Relaxed structures: P-6m2 MoP(10-10) on Pbcn AlTaO4(010)

2 cells of MoP(10-10) on 1 of AlTaO4(010), with [1-21-3] along [100]; the film is strained by +4.9% and −1.6% in the plane and −1.0% along its normal. The learned potential PET-MAD placed the film on the substrate, for up to three pairs of terminations. DFT then relaxed up to 6 Å on each side of the interface, with the rest of the substrate held and the rest of the film rigid, and the same atoms of each slab alone.

The interface (8 Al, 10 Mo, 32 O, 10 P and 8 Ta atoms), relaxed in r2SCAN+rVV10:
68
Lattice="4.4625 0 0 0 4.7488 0 0 0 50.4" pbc="T T F"
O 3.284 2.503 7.614
O 1.181 4.622 7.613
Al 0 1.188 7.975
Ta 2.231 3.562 8.795
O 3.498 0.291 9.155
O 0.965 2.085 9.154
O 3.224 2.721 10.533
O 1.238 4.404 10.533
Ta 4.462 1.187 10.834
Al 2.231 3.561 11.901
O 3.275 0.355 12.041
O 1.19 2.018 12.04
O 3.27 2.737 13.319
O 1.193 4.386 13.319
Al 2.231 1.187 13.406
Ta 0 3.562 14.57
O 3.242 0.387 14.784
O 1.221 1.987 14.784
O 3.452 2.762 16.197
O 1.01 4.362 16.197
Ta 2.231 1.187 16.411
Al 0 3.562 17.575
O 3.424 0.363 17.662
O 1.039 2.011 17.662
O 3.424 2.737 18.948
O 1.039 4.386 18.948
Al 0 1.187 19.036
Ta 2.231 3.562 20.199
O 3.452 0.387 20.413
O 1.01 1.987 20.413
O 3.242 2.762 21.827
O 1.221 4.362 21.827
Ta 0 1.187 22.041
Al 2.231 3.562 23.204
O 3.27 0.363 23.292
O 1.193 2.011 23.292
O 3.279 2.736 24.573
O 1.194 4.39 24.574
Al 2.236 1.188 24.692
Ta 0.006 3.559 25.803
O 3.233 0.363 26.059
O 1.244 2.012 26.059
O 3.522 2.687 27.456
O 0.959 4.436 27.472
Ta 2.241 1.182 27.749
Al 4.458 3.547 28.728
O 3.299 0.183 28.967
O 1.23 2.232 28.961
P 1.234 0.136 31.081
P 3.477 2.557 31.051
Mo 3.475 0.173 32.037
Mo 1.245 2.55 32.036
P 2.362 1.363 33.837
P 0.132 3.735 33.851
Mo 0.131 1.361 34.763
Mo 2.363 3.736 34.764
P 1.248 0.175 36.601
P 3.479 2.55 36.601
Mo 3.479 0.175 37.524
Mo 1.248 2.55 37.524
P 2.364 1.365 39.373
P 0.133 3.74 39.373
Mo 0.134 1.364 40.285
Mo 2.366 3.738 40.285
P 1.253 0.178 42.176
P 3.485 2.552 42.176
Mo 3.486 0.178 42.853
Mo 1.254 2.552 42.853

The strained slab of P-6m2 MoP(10-10) alone (10 Mo and 10 P atoms), relaxed in r2SCAN+rVV10:
20
Lattice="4.4625 0 0 0 4.7488 0 0 0 25.6" pbc="T T F"
P 1.426 1.482 6.88
P 3.657 3.857 6.88
Mo 3.657 1.482 7.881
Mo 1.426 3.857 7.881
P 0.31 0.295 9.682
P 2.542 2.669 9.681
Mo 2.542 0.295 10.605
Mo 0.31 2.669 10.605
P 1.426 1.482 12.442
P 3.657 3.857 12.442
Mo 3.657 1.482 13.364
Mo 1.426 3.857 13.364
P 0.311 0.298 15.213
P 2.542 2.672 15.213
Mo 2.543 0.296 16.125
Mo 0.312 2.671 16.125
P 1.431 1.484 18.017
P 3.663 3.859 18.017
Mo 3.663 1.484 18.693
Mo 1.432 3.859 18.693
